Relaxed point defects in BePZnN3 (Cc)

Each is one defect in a periodic cell, named by the atoms that it adds and removes. Nearby atoms may have rearranged, and its site needn't be the most stable one. Unless it was free, the lattice is the bulk crystal's, which may come from another functional.

In in place of one Be atom (Be15InN48P16Zn16, charge -3), relaxed in HSE06:
96
Lattice="8.8753 5.1351 -0.0028 -8.8753 5.1351 0.0028 -0.0355 5.1351 9.456" pbc="T T T"
Be -2.865 4.254 0.04
Zn -0.128 4.251 0.021
Zn -4.329 6.796 0.04
Be 1.491 6.918 0.046
Zn 0.19 9.464 0.048
Be 5.828 4.311 0.064
Zn 4.436 6.864 0.141
N -6.101 4.49 1.646
N 2.744 4.492 1.658
N -1.671 7.024 1.654
N -2.697 4.349 1.797
N 1.693 6.928 1.792
N -2.743 9.491 1.782
N -4.474 6.579 2.04
N -7.111 6.971 2.033
N 7.11 7.019 1.969
N -0.066 9.168 2.012
N -0.082 4 2.054
N 4.342 6.608 2.108
P -1.535 8.574 2.303
P -1.562 3.365 2.417
Be -2.92 5.908 2.415
P -5.928 6.005 2.402
Zn 0.003 5.983 2.362
P 2.89 6.018 2.36
Be 1.481 8.517 2.419
Zn -4.417 8.577 2.354
Zn 4.505 8.598 2.375
Zn -0.088 11.193 2.401
Be 1.474 3.39 2.491
Be 5.96 5.977 2.5
N 2.735 5.827 4.033
N -1.676 8.408 3.979
N -1.695 3.325 4.128
N -6.079 5.805 4.068
N -2.711 5.95 4.116
N 1.73 8.525 4.143
N 1.744 3.388 4.174
N 6.163 5.953 4.21
N -4.485 8.853 4.34
N -0.057 6.293 4.398
N 4.386 8.839 4.372
N -0.069 11.439 4.424
Zn 0.009 4.253 4.661
P 2.939 4.293 4.696
Zn -4.384 6.873 4.716
P -1.542 6.89 4.686
Zn 4.498 6.874 4.703
P 2.941 9.417 4.717
Zn 0.014 9.462 4.699
Be -2.923 4.366 4.813
Be -7.416 6.944 4.815
P 7.342 6.903 4.811
Be 1.512 6.956 4.77
Be -2.952 9.538 4.791
N -1.758 7.096 6.297
N -6.033 9.6 6.365
N 2.786 9.59 6.397
N 1.822 6.937 6.505
N -2.734 9.516 6.472
N 6.119 9.519 6.478
N 1.713 12.011 6.514
N -1.697 12.202 6.45
N 0.049 3.819 6.557
N -4.542 6.617 6.681
N 4.444 6.628 6.686
N -0.069 9.161 6.666
Zn 0.216 5.899 6.779
P 3.038 5.985 7.023
P -1.539 8.58 7.028
Be -3.075 5.906 7.127
Be -7.374 8.44 7.119
Zn -4.345 8.554 7.138
Be 1.474 8.561 7.101
Zn 4.528 8.565 7.121
Be -2.888 11.107 7.116
P 2.915 11.136 7.063
Zn -0.038 11.183 7.078
P 7.437 8.905 7.242
N -0.946 5.252 8.109
N -1.704 8.332 8.632
N -5.845 10.855 8.654
N 1.617 8.696 8.802
N 2.761 10.985 8.75
N 5.775 10.995 8.827
N -1.81 13.452 8.803
N 1.774 13.6 8.848
N -2.724 10.988 8.885
P -1.582 6.378 9.15
N 4.265 8.746 9.135
N -0.085 11.395 9.113
N -4.466 8.757 9.151
In 1.115 6.739 9.437
P -5.907 9.382 9.41
P 2.862 9.459 9.425
P -1.563 11.964 9.406
